Relaxed structures: Sc2VRh5B2

One point defect at a time was put into Sc2VRh5B2: Rh-on-V antisite; Rh vacancy (4-fold site). The perfect cell has 40 atoms. Its lattice was held, and the atoms relaxed.

Sc2VRh5B2 (P4/mbm), spin-polarized, relaxed in r2SCAN+rVV10:
{"group": "P4/mbm", "cell": {"a": 9.306, "c": 3.035}, "sites": [["B", "4g", 0.1238, 0.3762, 0], ["Rh", "2c", 0, 0.5, 0.5], ["Rh", "8j", 0.0708, 0.2185, 0.5], ["Sc", "4g", 0.1754, 0.6754, 0], ["V", "2a", 0, 0, 0]]}

A neutral Rh-on-V antisite in Sc2VRh5B2 (P4/mbm), 40-atom cell, spin-polarized, relaxed in r2SCAN:
{"group": "P4/m", "cell": {"a": 9.334, "c": 6.084}, "sites": [["B", "4j", 0.1227, 0.3751, 0], ["B", "4k", 0.1248, 0.3772, 0.5], ["Rh", "1a", 0, 0, 0], ["Rh", "4i", 0, 0.5, 0.2485], ["Rh", "8l", 0.0724, 0.2207, 0.2572], ["Rh", "8l", 0.2815, 0.4304, 0.247], ["Sc", "4j", 0.1701, 0.6835, 0], ["Sc", "4k", 0.1784, 0.6726, 0.5], ["V", "1b", 0, 0, 0.5], ["V", "1c", 0.5, 0.5, 0], ["V", "1d", 0.5, 0.5, 0.5]]}

A neutral Rh-on-V antisite in Sc2VRh5B2 (P4/mbm), 40-atom cell, spin-polarized, relaxed in PBEsol:
{"group": "P4/m", "cell": {"a": 9.177, "c": 6.158}, "sites": [["B", "4j", 0.1202, 0.3728, 0], ["B", "4k", 0.1252, 0.381, 0.5], ["Rh", "1a", 0, 0, 0], ["Rh", "4i", 0, 0.5, 0.2454], ["Rh", "8l", 0.0745, 0.2196, 0.2639], ["Rh", "8l", 0.2858, 0.4322, 0.2447], ["Sc", "4j", 0.1668, 0.6881, 0], ["Sc", "4k", 0.1779, 0.6711, 0.5], ["V", "1b", 0, 0, 0.5], ["V", "1c", 0.5, 0.5, 0], ["V", "1d", 0.5, 0.5, 0.5]]}

A neutral Rh-on-V antisite in Sc2VRh5B2 (P4/mbm), 40-atom cell, spin-polarized, relaxed in r2SCAN+rVV10:
{"group": "P4/m", "cell": {"a": 9.306, "c": 6.069}, "sites": [["B", "4j", 0.1227, 0.3749, 0], ["B", "4k", 0.1249, 0.3774, 0.5], ["Rh", "1a", 0, 0, 0], ["Rh", "4i", 0, 0.5, 0.2484], ["Rh", "8l", 0.0724, 0.2203, 0.2574], ["Rh", "8l", 0.2819, 0.4305, 0.247], ["Sc", "4j", 0.1702, 0.6833, 0], ["Sc", "4k", 0.1781, 0.6728, 0.5], ["V", "1b", 0, 0, 0.5], ["V", "1c", 0.5, 0.5, 0], ["V", "1d", 0.5, 0.5, 0.5]]}

A neutral Rh vacancy (4-fold site) in Sc2VRh5B2 (P4/mbm), 40-atom cell, spin-polarized, relaxed in r2SCAN:
{"group": "Cmmm", "cell": {"a": 13.2, "b": 13.2, "c": 6.084}, "sites": [["B", "8n", 0, 0.125, 0.25], ["B", "8o", 0.1168, 0.5, 0.2455], ["Rh", "2a", 0, 0, 0], ["Rh", "2c", 0, 0.5, 0.5], ["Rh", "2d", 0, 0, 0.5], ["Rh", "8p", 0.1053, 0.1774, 0], ["Rh", "8p", 0.1693, 0.3964, 0], ["Rh", "8q", 0.1053, 0.1767, 0.5], ["Rh", "8q", 0.1762, 0.3941, 0.5], ["Sc", "8n", 0, 0.3311, 0.2456], ["Sc", "8o", 0.1776, 0, 0.2498], ["V", "8m", 0.25, 0.25, 0.2467]]}

A neutral Rh vacancy (4-fold site) in Sc2VRh5B2 (P4/mbm), 40-atom cell, spin-polarized, relaxed in PBEsol:
{"group": "Cmmm", "cell": {"a": 12.979, "b": 12.979, "c": 6.158}, "sites": [["B", "8n", 0, 0.1238, 0.2498], ["B", "8o", 0.1165, 0.5, 0.2437], ["Rh", "2a", 0, 0, 0], ["Rh", "2c", 0, 0.5, 0.5], ["Rh", "2d", 0, 0, 0.5], ["Rh", "8p", 0.1072, 0.179, 0], ["Rh", "8p", 0.171, 0.3954, 0], ["Rh", "8q", 0.106, 0.1781, 0.5], ["Rh", "8q", 0.178, 0.3926, 0.5], ["Sc", "8n", 0, 0.3311, 0.2447], ["Sc", "8o", 0.1767, 0, 0.2496], ["V", "8m", 0.25, 0.25, 0.2481]]}

A neutral Rh vacancy (4-fold site) in Sc2VRh5B2 (P4/mbm), 40-atom cell, spin-polarized, relaxed in r2SCAN+rVV10:
{"group": "Cmmm", "cell": {"a": 13.161, "b": 13.161, "c": 6.069}, "sites": [["B", "8n", 0, 0.1249, 0.2499], ["B", "8o", 0.1161, 0.5, 0.244], ["Rh", "2a", 0, 0, 0], ["Rh", "2c", 0, 0.5, 0.5], ["Rh", "2d", 0, 0, 0.5], ["Rh", "8p", 0.1057, 0.1775, 0], ["Rh", "8p", 0.17, 0.3959, 0], ["Rh", "8q", 0.1055, 0.177, 0.5], ["Rh", "8q", 0.1763, 0.394, 0.5], ["Sc", "8n", 0, 0.331, 0.2454], ["Sc", "8o", 0.1777, 0, 0.2498], ["V", "8m", 0.25, 0.25, 0.2473]]}
